Relaxed structures from a DFT study of an adatom of O on free-standing monolayer MoS2 (2H) under 2% biaxial compression

They can include metastable forms and reference structures, such as a clean host or a free molecule. Learned potentials proposed many of the starting structures, and made any amorphous part.

A slab (Mo36OS72, charge +2), relaxed in r2SCAN+rVV10:
109
Lattice="18.6531 0 0 -9.3265 16.154 0 0 0 19" pbc="T T F"
S 0.01 1.817 7.236
S 15.538 1.823 7.237
S 9.35 12.548 7.24
S 6.198 12.555 7.244
S 4.647 15.247 7.244
S -7.752 15.253 7.238
S 3.111 1.794 7.263
S 6.219 1.798 7.269
S 9.328 1.793 7.27
S 12.427 1.793 7.263
S -1.557 4.494 7.264
S 1.557 4.498 7.266
S 4.668 4.488 7.269
S 7.769 4.483 7.27
S 10.877 4.492 7.269
S 13.99 4.493 7.266
S -3.11 7.187 7.27
S 0.004 7.182 7.271
S 3.105 7.177 7.271
S 6.215 7.181 7.27
S 9.33 7.176 7.269
S 12.433 7.177 7.27
S -4.657 9.869 7.271
S -1.557 9.869 7.273
S 1.551 9.874 7.272
S 4.663 9.866 7.268
S 7.769 9.863 7.262
S 10.883 9.869 7.266
S -6.212 12.557 7.264
S -3.107 12.566 7.271
S 0.002 12.562 7.273
S 3.098 12.556 7.266
S -4.652 15.255 7.266
S -1.557 15.252 7.271
S 1.547 15.259 7.268
S 7.768 15.252 7.252
Mo 0.023 0.017 8.804
Mo 6.22 0.004 8.849
Mo 15.52 0.026 8.808
Mo -1.551 2.685 8.829
Mo 1.552 2.697 8.836
Mo 4.66 2.691 8.846
Mo 7.775 2.689 8.85
Mo 10.881 2.697 8.846
Mo 13.986 2.69 8.837
Mo -3.109 5.391 8.846
Mo -0.003 5.385 8.846
Mo 3.113 5.382 8.849
Mo 6.22 5.388 8.85
Mo 9.32 5.382 8.85
Mo 12.437 5.382 8.848
Mo 4.658 8.074 8.85
Mo 7.775 8.073 8.846
Mo 10.882 8.08 8.849
Mo -6.213 10.764 8.846
Mo 3.112 10.765 8.849
Mo 6.217 10.775 8.839
Mo 9.322 10.769 8.838
Mo 7.779 13.426 8.81
Mo -7.772 13.467 8.831
Mo -4.667 13.461 8.847
Mo 1.555 13.466 8.849
Mo 4.656 13.459 8.836
Mo -6.215 16.146 8.837
Mo 3.112 16.147 8.839
Mo -1.551 8.073 8.852
Mo 1.556 8.081 8.852
Mo 13.984 8.075 8.851
Mo -3.107 10.773 8.852
Mo -0.005 10.767 8.853
Mo -1.551 13.458 8.852
Mo -0.006 16.152 8.85
S 7.765 15.247 10.298
S 0.001 1.786 10.41
S 3.103 1.79 10.418
S 6.215 1.798 10.428
S 9.331 1.794 10.428
S 12.435 1.791 10.42
S 15.547 1.795 10.412
S -1.557 4.475 10.418
S 1.552 4.486 10.424
S 4.666 4.484 10.428
S 7.769 4.483 10.431
S 10.879 4.489 10.428
S 13.994 4.482 10.423
S -3.11 7.181 10.43
S 0.004 7.176 10.43
S 3.107 7.175 10.431
S 6.217 7.183 10.428
S 9.329 7.178 10.428
S 12.432 7.176 10.43
S -4.661 9.871 10.43
S -1.558 9.868 10.432
S 1.554 9.875 10.431
S 4.671 9.872 10.426
S 7.77 9.871 10.42
S 10.876 9.877 10.423
S -6.227 12.565 10.42
S -3.112 12.569 10.43
S 0.005 12.564 10.431
S 3.11 12.563 10.425
S 6.221 12.572 10.414
S 9.329 12.568 10.413
S -7.783 15.262 10.41
S -4.663 15.257 10.424
S -1.558 15.254 10.431
S 1.556 15.262 10.426
S 4.675 15.258 10.413
O 7.762 15.246 11.764

A slab (Mo36OS72, charge +2, net moment 2 μB), relaxed in r2SCAN+rVV10:
109
Lattice="18.6531 0 0 -9.3265 16.154 0 0 0 19" pbc="T T F"
S 0.004 1.818 7.238
S 15.541 1.818 7.238
S 6.2 12.549 7.239
S 9.345 12.549 7.239
S -7.75 15.248 7.238
S 4.642 15.248 7.239
S 3.114 1.797 7.262
S 6.22 1.795 7.269
S 9.324 1.795 7.269
S 12.431 1.797 7.262
S -1.554 4.497 7.263
S 1.558 4.493 7.265
S 4.665 4.489 7.269
S 7.772 4.487 7.269
S 10.88 4.489 7.269
S 13.987 4.493 7.266
S -3.109 7.182 7.27
S 0 7.183 7.27
S 3.108 7.18 7.27
S 6.217 7.177 7.269
S 9.328 7.177 7.269
S 12.437 7.18 7.27
S -4.66 9.87 7.271
S -1.554 9.872 7.272
S 1.552 9.87 7.271
S 4.66 9.866 7.266
S 7.772 9.866 7.262
S 10.885 9.866 7.266
S -6.209 12.559 7.264
S -3.106 12.562 7.271
S -0.002 12.562 7.271
S 3.101 12.559 7.264
S -4.656 15.256 7.266
S -1.554 15.255 7.27
S 1.548 15.256 7.266
S 7.772 15.256 7.251
Mo 0.03 0.017 8.805
Mo 6.22 -0.001 8.848
Mo 9.325 -0.001 8.849
Mo 15.516 0.017 8.806
Mo -1.554 2.691 8.831
Mo 1.552 2.692 8.836
Mo 4.664 2.692 8.845
Mo 7.772 2.694 8.849
Mo 10.88 2.692 8.846
Mo 13.993 2.693 8.837
Mo -3.11 5.386 8.846
Mo 0.002 5.386 8.846
Mo 3.11 5.386 8.848
Mo 6.219 5.383 8.849
Mo 9.325 5.383 8.849
Mo 12.435 5.386 8.848
Mo 4.663 8.075 8.849
Mo 7.772 8.076 8.846
Mo 10.882 8.075 8.849
Mo -6.217 10.767 8.847
Mo 3.109 10.767 8.847
Mo 6.216 10.771 8.837
Mo 9.329 10.771 8.837
Mo 7.773 13.429 8.807
Mo -7.772 13.462 8.831
Mo -4.661 13.462 8.846
Mo 1.553 13.462 8.847
Mo 4.664 13.462 8.832
Mo -6.218 16.151 8.837
Mo 3.11 16.151 8.837
Mo -4.664 8.076 8.851
Mo -1.554 8.077 8.851
Mo 1.555 8.076 8.851
Mo -3.108 10.769 8.852
Mo 0 10.769 8.852
Mo -1.554 13.462 8.851
S 7.774 15.258 10.296
S -0.002 1.788 10.411
S 3.106 1.793 10.418
S 6.217 1.795 10.427
S 9.328 1.795 10.427
S 12.439 1.793 10.419
S 15.547 1.788 10.411
S -1.554 4.48 10.42
S 1.554 4.482 10.423
S 4.663 4.486 10.427
S 7.772 4.487 10.43
S 10.881 4.486 10.427
S 13.99 4.483 10.423
S -3.109 7.177 10.43
S 0 7.177 10.43
S 3.11 7.179 10.43
S 6.219 7.18 10.428
S 9.326 7.18 10.427
S 12.435 7.179 10.43
S -4.665 9.872 10.43
S -1.554 9.871 10.432
S 1.556 9.872 10.43
S 4.667 9.874 10.424
S 7.773 9.875 10.419
S 10.878 9.874 10.424
S -6.223 12.567 10.42
S -3.11 12.565 10.43
S 0.002 12.565 10.43
S 3.115 12.567 10.421
S 6.222 12.57 10.412
S 9.323 12.57 10.412
S -7.779 15.257 10.411
S -4.667 15.258 10.423
S -1.554 15.257 10.43
S 1.558 15.258 10.424
S 4.671 15.257 10.411
O 7.777 15.262 11.762

A slab (Mo36OS72, charge +1, net moment 1 μB), relaxed in r2SCAN+rVV10:
109
Lattice="18.6531 0 0 -9.3265 16.154 0 0 0 19" pbc="T T F"
S 0.006 1.817 7.235
S 15.539 1.819 7.237
S 9.347 12.55 7.239
S 6.199 12.552 7.241
S -7.752 15.25 7.237
S 4.645 15.248 7.241
S 7.771 15.254 7.249
S 3.112 1.794 7.26
S 6.219 1.796 7.266
S 9.327 1.794 7.267
S 12.431 1.794 7.261
S -1.555 4.494 7.261
S 1.557 4.495 7.262
S 4.666 4.488 7.266
S 7.771 4.485 7.267
S 10.879 4.489 7.266
S 13.989 4.493 7.263
S -3.11 7.184 7.267
S 0.002 7.183 7.267
S 3.107 7.178 7.268
S 6.216 7.179 7.266
S 9.329 7.177 7.266
S 12.435 7.178 7.267
S -4.659 9.87 7.268
S -1.555 9.87 7.27
S 1.551 9.872 7.269
S 4.661 9.866 7.264
S 7.771 9.866 7.26
S 10.884 9.868 7.264
S -6.21 12.558 7.261
S -3.107 12.564 7.269
S 0 12.562 7.269
S 3.1 12.558 7.263
S -4.654 15.255 7.263
S -1.555 15.253 7.268
S 1.547 15.256 7.264
Mo 0.024 0.017 8.803
Mo 6.22 0.001 8.845
Mo 9.323 -0.001 8.846
Mo 15.521 0.019 8.806
Mo -1.553 2.688 8.826
Mo 1.552 2.695 8.833
Mo 4.662 2.692 8.842
Mo 7.773 2.69 8.845
Mo 10.882 2.694 8.842
Mo 13.99 2.693 8.834
Mo -3.109 5.388 8.842
Mo 0 5.386 8.842
Mo 3.111 5.383 8.844
Mo 6.219 5.385 8.845
Mo 9.324 5.384 8.845
Mo 12.435 5.383 8.844
Mo -1.553 8.075 8.847
Mo 1.556 8.078 8.847
Mo 4.661 8.076 8.845
Mo 7.773 8.074 8.842
Mo 10.882 8.077 8.845
Mo 13.988 8.076 8.847
Mo -6.215 10.766 8.843
Mo -3.108 10.77 8.848
Mo -0.002 10.769 8.848
Mo 3.109 10.766 8.844
Mo 6.216 10.772 8.835
Mo 9.326 10.77 8.834
Mo 7.775 13.429 8.808
Mo -7.771 13.463 8.828
Mo -4.664 13.462 8.843
Mo -1.553 13.459 8.848
Mo 1.555 13.464 8.844
Mo 4.66 13.461 8.83
Mo -6.216 16.148 8.834
Mo 3.109 16.148 8.835
S 7.772 15.253 10.295
S -0.001 1.788 10.406
S 3.104 1.791 10.413
S 6.215 1.796 10.422
S 9.33 1.795 10.423
S 12.438 1.791 10.414
S 15.547 1.792 10.407
S -1.555 4.478 10.413
S 1.553 4.485 10.418
S 4.665 4.485 10.422
S 7.771 4.485 10.424
S 10.88 4.487 10.422
S 13.992 4.484 10.418
S -3.11 7.179 10.424
S 0.002 7.177 10.424
S 3.109 7.176 10.424
S 6.218 7.181 10.422
S 9.327 7.18 10.422
S 12.434 7.177 10.424
S -4.663 9.872 10.425
S -1.556 9.869 10.426
S 1.555 9.873 10.425
S 4.668 9.873 10.42
S 7.772 9.873 10.415
S 10.877 9.875 10.419
S -6.224 12.565 10.416
S -3.112 12.566 10.425
S 0.003 12.565 10.426
S 3.113 12.565 10.418
S 6.221 12.57 10.409
S 9.327 12.568 10.408
S -7.781 15.26 10.406
S -4.665 15.258 10.419
S -1.556 15.255 10.425
S 1.556 15.259 10.421
S 4.673 15.258 10.408
O 7.776 15.256 11.765

A slab (Mo36OS72), relaxed in r2SCAN+rVV10:
109
Lattice="18.6531 0 0 -9.3265 16.154 0 0 0 19" pbc="T T F"
S 0.003 1.816 7.235
S 15.542 1.816 7.236
S 6.201 12.551 7.236
S 9.344 12.551 7.236
S -7.751 15.248 7.235
S 4.644 15.248 7.236
S 7.772 15.256 7.246
S 3.111 1.796 7.256
S 6.219 1.795 7.261
S 9.326 1.795 7.262
S 12.434 1.796 7.257
S -1.554 4.496 7.257
S 1.557 4.493 7.259
S 4.664 4.488 7.261
S 7.772 4.487 7.263
S 10.881 4.488 7.262
S 13.988 4.493 7.259
S -3.108 7.182 7.264
S 0 7.182 7.264
S 3.108 7.18 7.264
S 6.218 7.178 7.262
S 9.327 7.178 7.262
S 12.437 7.18 7.264
S -4.66 9.87 7.264
S -1.554 9.871 7.266
S 1.552 9.87 7.264
S 4.659 9.867 7.259
S 7.772 9.869 7.257
S 10.886 9.867 7.259
S -6.21 12.559 7.257
S -3.106 12.562 7.264
S -0.002 12.562 7.264
S 3.102 12.559 7.258
S -4.656 15.255 7.259
S -1.554 15.255 7.263
S 1.548 15.255 7.259
Mo 0.025 0.014 8.802
Mo 6.219 0 8.839
Mo 9.326 0 8.839
Mo 15.521 0.014 8.803
Mo -1.554 2.693 8.823
Mo 1.552 2.694 8.829
Mo 4.664 2.692 8.836
Mo 7.772 2.692 8.839
Mo 10.881 2.692 8.837
Mo 13.993 2.694 8.83
Mo -3.109 5.386 8.838
Mo 0.001 5.386 8.837
Mo 3.11 5.384 8.839
Mo 6.218 5.384 8.839
Mo 9.327 5.384 8.839
Mo 12.435 5.384 8.839
Mo -4.663 8.077 8.842
Mo -1.554 8.077 8.842
Mo 1.554 8.077 8.842
Mo 4.664 8.076 8.839
Mo 7.772 8.077 8.837
Mo 10.881 8.076 8.839
Mo -6.217 10.767 8.838
Mo -3.108 10.769 8.842
Mo 0 10.769 8.842
Mo 3.108 10.767 8.838
Mo 6.214 10.77 8.83
Mo 9.331 10.77 8.83
Mo 7.773 13.434 8.804
Mo -7.771 13.461 8.823
Mo -4.661 13.461 8.837
Mo -1.554 13.461 8.842
Mo 1.553 13.461 8.838
Mo 4.663 13.461 8.824
Mo -6.217 16.15 8.829
Mo 3.109 16.15 8.83
S 7.774 15.258 10.293
S -0.002 1.789 10.401
S 3.105 1.792 10.407
S 6.217 1.795 10.415
S 9.328 1.795 10.416
S 12.44 1.792 10.408
S 15.547 1.789 10.401
S -1.554 4.481 10.409
S 1.554 4.484 10.413
S 4.663 4.485 10.415
S 7.772 4.487 10.416
S 10.882 4.485 10.416
S 13.991 4.484 10.413
S -3.109 7.177 10.418
S 0 7.177 10.418
S 3.11 7.178 10.417
S 6.219 7.18 10.416
S 9.326 7.18 10.416
S 12.435 7.179 10.417
S -4.664 9.872 10.418
S -1.554 9.871 10.419
S 1.556 9.872 10.418
S 4.666 9.873 10.413
S 7.773 9.876 10.408
S 10.879 9.873 10.413
S -6.222 12.567 10.409
S -3.11 12.565 10.418
S 0.002 12.565 10.418
S 3.114 12.567 10.41
S 6.222 12.569 10.402
S 9.324 12.569 10.402
S -7.778 15.257 10.401
S -4.666 15.257 10.413
S -1.554 15.257 10.417
S 1.557 15.257 10.413
S 4.67 15.257 10.401
O 7.777 15.26 11.765

A slab (Mo36OS72), relaxed in HSE06:
109
Lattice="18.5239 0 0 -9.262 16.0422 0 0 0 19" pbc="T T F"
S 0.003 1.803 7.245
S 15.434 1.803 7.246
S 6.158 12.465 7.246
S 9.279 12.465 7.245
S -7.699 15.143 7.245
S 4.612 15.143 7.246
S 3.089 1.784 7.264
S 6.176 1.783 7.268
S 9.261 1.783 7.268
S 12.348 1.783 7.264
S -1.543 4.464 7.265
S 1.546 4.462 7.266
S 4.632 4.457 7.268
S 7.719 4.456 7.269
S 10.805 4.457 7.268
S 13.891 4.462 7.266
S -3.087 7.133 7.271
S 0 7.133 7.271
S 3.087 7.13 7.27
S 6.174 7.129 7.268
S 9.263 7.129 7.268
S 12.351 7.13 7.27
S -4.628 9.802 7.271
S -1.543 9.804 7.273
S 1.541 9.802 7.271
S 4.627 9.799 7.266
S 7.719 9.802 7.264
S 10.81 9.799 7.266
S -6.167 12.473 7.265
S -3.085 12.476 7.271
S -0.002 12.476 7.271
S 3.081 12.473 7.265
S -4.624 15.149 7.266
S -1.543 15.15 7.27
S 1.538 15.149 7.266
S 7.718 15.151 7.258
Mo 0.024 0.013 8.806
Mo 6.176 0 8.838
Mo 9.262 0 8.838
Mo 15.414 0.013 8.807
Mo -1.543 2.674 8.824
Mo 1.541 2.677 8.829
Mo 4.631 2.674 8.835
Mo 7.719 2.674 8.838
Mo 10.806 2.674 8.835
Mo 13.896 2.677 8.829
Mo -3.088 5.349 8.836
Mo 0.001 5.349 8.836
Mo 3.088 5.348 8.838
Mo 6.175 5.347 8.838
Mo 9.262 5.347 8.838
Mo 12.349 5.348 8.838
Mo -4.63 8.021 8.84
Mo -1.543 8.021 8.841
Mo 1.544 8.021 8.84
Mo 4.631 8.02 8.838
Mo 7.719 8.021 8.835
Mo 10.806 8.02 8.838
Mo -6.173 10.693 8.836
Mo -3.087 10.695 8.841
Mo 0 10.695 8.841
Mo 3.087 10.693 8.837
Mo 6.171 10.696 8.829
Mo 9.266 10.696 8.829
Mo 7.719 13.342 8.807
Mo -7.717 13.368 8.824
Mo -4.629 13.368 8.836
Mo -1.543 13.368 8.84
Mo 1.542 13.369 8.837
Mo 4.631 13.368 8.824
Mo -6.173 16.038 8.829
Mo 3.086 16.038 8.829
S 7.719 15.151 10.291
S -0.001 1.779 10.393
S 3.084 1.781 10.399
S 6.174 1.783 10.406
S 9.263 1.783 10.406
S 12.353 1.781 10.399
S 15.438 1.78 10.394
S -1.543 4.451 10.4
S 1.544 4.454 10.404
S 4.631 4.455 10.406
S 7.719 4.456 10.406
S 10.806 4.455 10.406
S 13.893 4.454 10.404
S -3.087 7.128 10.409
S 0 7.128 10.409
S 3.089 7.129 10.407
S 6.176 7.131 10.406
S 9.261 7.131 10.406
S 12.349 7.129 10.407
S -4.632 9.804 10.409
S -1.543 9.804 10.41
S 1.545 9.804 10.409
S 4.633 9.805 10.404
S 7.719 9.807 10.399
S 10.804 9.805 10.404
S -6.179 12.48 10.4
S -3.088 12.478 10.409
S 0.001 12.478 10.409
S 3.092 12.48 10.401
S 6.177 12.48 10.394
S 9.261 12.48 10.394
S -7.721 15.151 10.393
S -4.633 15.152 10.404
S -1.543 15.152 10.407
S 1.546 15.152 10.404
S 4.635 15.151 10.394
O 7.719 15.151 11.755

A slab (Mo36OS72, charge -1, net moment 1 μB), relaxed in r2SCAN+rVV10:
109
Lattice="18.6531 0 0 -9.3265 16.154 0 0 0 19" pbc="T T F"
S -0.004 1.801 7.219
S 3.11 1.795 7.231
S 6.219 1.796 7.233
S 9.327 1.796 7.234
S 12.436 1.795 7.233
S 15.548 1.8 7.222
S -1.554 4.488 7.231
S 1.553 4.489 7.233
S 4.664 4.487 7.233
S 7.773 4.487 7.234
S 10.881 4.487 7.234
S 13.992 4.489 7.234
S -3.108 7.183 7.234
S 0.001 7.183 7.234
S 3.108 7.181 7.235
S 6.219 7.179 7.234
S 9.326 7.179 7.234
S 12.437 7.18 7.236
S -4.66 9.87 7.234
S -1.553 9.872 7.234
S 1.553 9.871 7.235
S 4.662 9.873 7.235
S 7.773 9.872 7.233
S 10.884 9.872 7.234
S -6.216 12.563 7.231
S -3.105 12.562 7.234
S -0.002 12.563 7.235
S 3.109 12.564 7.233
S 6.211 12.565 7.223
S 9.333 12.564 7.222
S -7.768 15.25 7.219
S -4.661 15.254 7.232
S -1.553 15.255 7.235
S 1.555 15.254 7.235
S 4.661 15.25 7.223
S 7.773 15.257 7.173
Mo 3.11 0.002 8.806
Mo 6.218 0 8.81
Mo 9.328 0 8.812
Mo 12.435 0.002 8.809
Mo -1.554 2.691 8.803
Mo 1.557 2.692 8.806
Mo 4.663 2.692 8.809
Mo 7.772 2.693 8.811
Mo 10.882 2.692 8.811
Mo 13.988 2.692 8.809
Mo -3.105 5.386 8.811
Mo -0.002 5.386 8.81
Mo 3.109 5.385 8.811
Mo 6.219 5.384 8.812
Mo 9.326 5.384 8.812
Mo 12.436 5.384 8.812
Mo -4.662 8.077 8.812
Mo -1.554 8.079 8.813
Mo 1.554 8.077 8.813
Mo 4.664 8.077 8.812
Mo 7.773 8.077 8.811
Mo 10.882 8.077 8.812
Mo -6.214 10.771 8.811
Mo -3.106 10.768 8.812
Mo -0.001 10.768 8.813
Mo 3.106 10.771 8.812
Mo 6.22 10.768 8.809
Mo 9.326 10.767 8.808
Mo -7.772 13.462 8.802
Mo -4.662 13.458 8.81
Mo -1.554 13.461 8.812
Mo 1.555 13.458 8.812
Mo 4.665 13.462 8.805
Mo 7.773 13.489 8.794
Mo 6.243 16.14 8.795
Mo 9.306 16.141 8.791
S 7.776 15.258 10.347
S -0.003 1.789 10.382
S 3.107 1.793 10.383
S 6.216 1.796 10.388
S 9.328 1.796 10.39
S 12.438 1.794 10.386
S 15.549 1.789 10.383
S -1.554 4.48 10.386
S 1.552 4.484 10.386
S 4.664 4.485 10.388
S 7.772 4.487 10.39
S 10.881 4.485 10.39
S 13.993 4.485 10.387
S -3.108 7.18 10.39
S 0 7.18 10.39
S 3.109 7.179 10.388
S 6.22 7.18 10.39
S 9.325 7.18 10.39
S 12.436 7.18 10.388
S -4.662 9.872 10.39
S -1.554 9.872 10.391
S 1.554 9.871 10.391
S 4.665 9.875 10.388
S 7.773 9.874 10.385
S 10.882 9.875 10.387
S -6.223 12.568 10.386
S -3.108 12.563 10.39
S 0 12.563 10.391
S 3.116 12.568 10.388
S 6.222 12.571 10.385
S 9.325 12.571 10.383
S -7.778 15.256 10.381
S -4.666 15.256 10.385
S -1.554 15.257 10.388
S 1.558 15.255 10.388
S 4.671 15.256 10.385
O 7.782 15.26 11.827

A slab (Mo36OS72, charge -1, net moment 1 μB), relaxed in HSE06:
109
Lattice="18.5239 0 0 -9.262 16.0422 0 0 0 19" pbc="T T F"
S -0.005 1.783 7.229
S 3.087 1.782 7.234
S 6.175 1.782 7.234
S 9.263 1.782 7.234
S 12.35 1.782 7.234
S 15.441 1.783 7.229
S -1.543 4.455 7.235
S 1.541 4.456 7.235
S 4.631 4.456 7.234
S 7.719 4.456 7.235
S 10.807 4.456 7.234
S 13.896 4.456 7.235
S -3.087 7.131 7.236
S 0 7.131 7.236
S 3.086 7.131 7.236
S 6.175 7.13 7.234
S 9.263 7.13 7.234
S 12.351 7.131 7.236
S -4.629 9.803 7.236
S -1.543 9.804 7.236
S 1.542 9.803 7.236
S 4.63 9.806 7.235
S 7.719 9.804 7.234
S 10.807 9.806 7.235
S -6.175 12.478 7.234
S -3.086 12.476 7.236
S -0.001 12.476 7.236
S 3.089 12.478 7.234
S 6.172 12.481 7.229
S 9.265 12.481 7.229
S -7.72 15.146 7.229
S -4.632 15.149 7.235
S -1.543 15.149 7.236
S 1.546 15.149 7.235
S 4.633 15.147 7.229
S 7.719 15.151 7.171
Mo 3.089 0.003 8.802
Mo 6.174 -0.001 8.803
Mo 9.263 -0.001 8.803
Mo 12.347 0.004 8.802
Mo -1.543 2.673 8.8
Mo 1.548 2.673 8.802
Mo 4.631 2.673 8.802
Mo 7.719 2.673 8.803
Mo 10.806 2.674 8.802
Mo 13.889 2.674 8.802
Mo -3.085 5.348 8.804
Mo -0.002 5.348 8.804
Mo 3.086 5.347 8.803
Mo 6.175 5.348 8.803
Mo 9.263 5.348 8.803
Mo 12.351 5.347 8.803
Mo -4.63 8.021 8.805
Mo -1.543 8.022 8.805
Mo 1.543 8.021 8.805
Mo 4.631 8.023 8.803
Mo 7.719 8.021 8.802
Mo 10.806 8.022 8.803
Mo -6.172 10.696 8.804
Mo -3.086 10.694 8.805
Mo -0.001 10.694 8.805
Mo 3.086 10.696 8.804
Mo 6.177 10.692 8.802
Mo 9.26 10.691 8.802
Mo -7.718 13.368 8.8
Mo -4.631 13.366 8.804
Mo -1.543 13.368 8.805
Mo 1.544 13.366 8.804
Mo 4.632 13.369 8.8
Mo 7.719 13.407 8.794
Mo 6.21 16.022 8.795
Mo 9.229 16.023 8.794
S -0.003 1.778 10.371
S 3.087 1.782 10.37
S 6.174 1.783 10.372
S 9.263 1.783 10.372
S 12.35 1.782 10.37
S 15.439 1.778 10.371
S -1.543 4.451 10.372
S 1.542 4.454 10.372
S 4.631 4.455 10.372
S 7.719 4.456 10.371
S 10.806 4.455 10.372
S 13.895 4.454 10.372
S -3.087 7.13 10.374
S 0 7.13 10.374
S 3.088 7.13 10.372
S 6.176 7.131 10.372
S 9.261 7.131 10.372
S 12.349 7.13 10.372
S -4.63 9.804 10.374
S -1.543 9.804 10.374
S 1.544 9.804 10.374
S 4.633 9.807 10.372
S 7.719 9.805 10.37
S 10.805 9.807 10.372
S -6.179 12.48 10.372
S -3.087 12.477 10.374
S 0 12.477 10.374
S 3.093 12.48 10.372
S 6.177 12.482 10.371
S 9.26 12.482 10.37
S -7.723 15.151 10.37
S -4.634 15.15 10.372
S -1.543 15.151 10.372
S 1.547 15.15 10.372
S 4.636 15.151 10.371
S 7.719 15.15 10.358
O 7.721 15.149 11.829

A slab (Mo36OS72, charge -2), relaxed in r2SCAN+rVV10:
109
Lattice="18.6531 0 0 -9.3265 16.154 0 0 0 19" pbc="T T F"
S 7.775 15.257 7.098
S -0.006 1.783 7.214
S 3.109 1.795 7.213
S 6.218 1.795 7.211
S 9.328 1.795 7.211
S 12.436 1.795 7.213
S 15.55 1.782 7.214
S -1.554 4.478 7.213
S 1.55 4.486 7.212
S 4.663 4.487 7.211
S 7.773 4.487 7.212
S 10.882 4.487 7.211
S 13.997 4.487 7.211
S -3.107 7.182 7.212
S 0 7.182 7.212
S 3.108 7.181 7.213
S 6.219 7.18 7.211
S 9.327 7.18 7.211
S 12.439 7.181 7.213
S -4.66 9.872 7.212
S -1.553 9.872 7.211
S 1.554 9.872 7.212
S 4.663 9.878 7.212
S 7.773 9.872 7.213
S 10.884 9.877 7.211
S -6.225 12.569 7.213
S -3.107 12.563 7.212
S 0 12.563 7.212
S 3.119 12.57 7.213
S 6.227 12.576 7.215
S 9.319 12.576 7.215
S -7.785 15.257 7.215
S -4.666 15.252 7.212
S -1.553 15.254 7.213
S 1.56 15.252 7.211
S 4.679 15.259 7.214
Mo 3.116 0.008 8.791
Mo 12.429 0.009 8.79
Mo 1.566 2.694 8.791
Mo 4.664 2.693 8.788
Mo 7.773 2.692 8.789
Mo 10.881 2.693 8.788
Mo 13.979 2.695 8.79
Mo 17.099 2.687 8.789
Mo -3.103 5.385 8.79
Mo -0.005 5.385 8.79
Mo 3.107 5.384 8.789
Mo 6.218 5.385 8.789
Mo 9.328 5.385 8.789
Mo 12.439 5.384 8.788
Mo -4.661 8.078 8.79
Mo -1.553 8.08 8.79
Mo 1.554 8.078 8.79
Mo 4.664 8.08 8.789
Mo 7.773 8.076 8.788
Mo 10.883 8.08 8.789
Mo -6.214 10.774 8.79
Mo -3.105 10.768 8.79
Mo -0.001 10.768 8.79
Mo 3.107 10.774 8.79
Mo 6.223 10.759 8.791
Mo 9.324 10.758 8.791
Mo -4.665 13.457 8.79
Mo -1.553 13.46 8.79
Mo 1.558 13.457 8.79
Mo 4.67 13.465 8.789
Mo 10.877 13.464 8.789
Mo 7.773 13.555 8.79
Mo 6.299 16.108 8.789
Mo 9.248 16.108 8.79
Mo -3.11 16.152 8.789
Mo 0.003 16.152 8.789
S -0.001 1.786 10.368
S 3.11 1.795 10.365
S 6.217 1.796 10.367
S 9.328 1.796 10.367
S 12.435 1.796 10.365
S 15.545 1.785 10.367
S -1.554 4.476 10.368
S 1.551 4.486 10.368
S 4.664 4.486 10.367
S 7.773 4.487 10.365
S 10.882 4.486 10.367
S 13.995 4.486 10.369
S -3.107 7.181 10.368
S 0 7.181 10.368
S 3.109 7.18 10.365
S 6.22 7.18 10.368
S 9.326 7.18 10.368
S 12.437 7.18 10.364
S -4.661 9.873 10.368
S -1.553 9.872 10.368
S 1.554 9.873 10.368
S 4.664 9.877 10.369
S 7.773 9.871 10.365
S 10.883 9.876 10.369
S -6.226 12.57 10.369
S -3.107 12.563 10.368
S 0.001 12.563 10.368
S 3.12 12.571 10.369
S 6.227 12.571 10.368
S 9.319 12.57 10.367
S -7.78 15.26 10.368
S -4.666 15.254 10.368
S -1.553 15.256 10.364
S 1.559 15.254 10.369
S 4.674 15.261 10.368
S 7.773 15.257 10.414
O 7.77 15.258 11.902
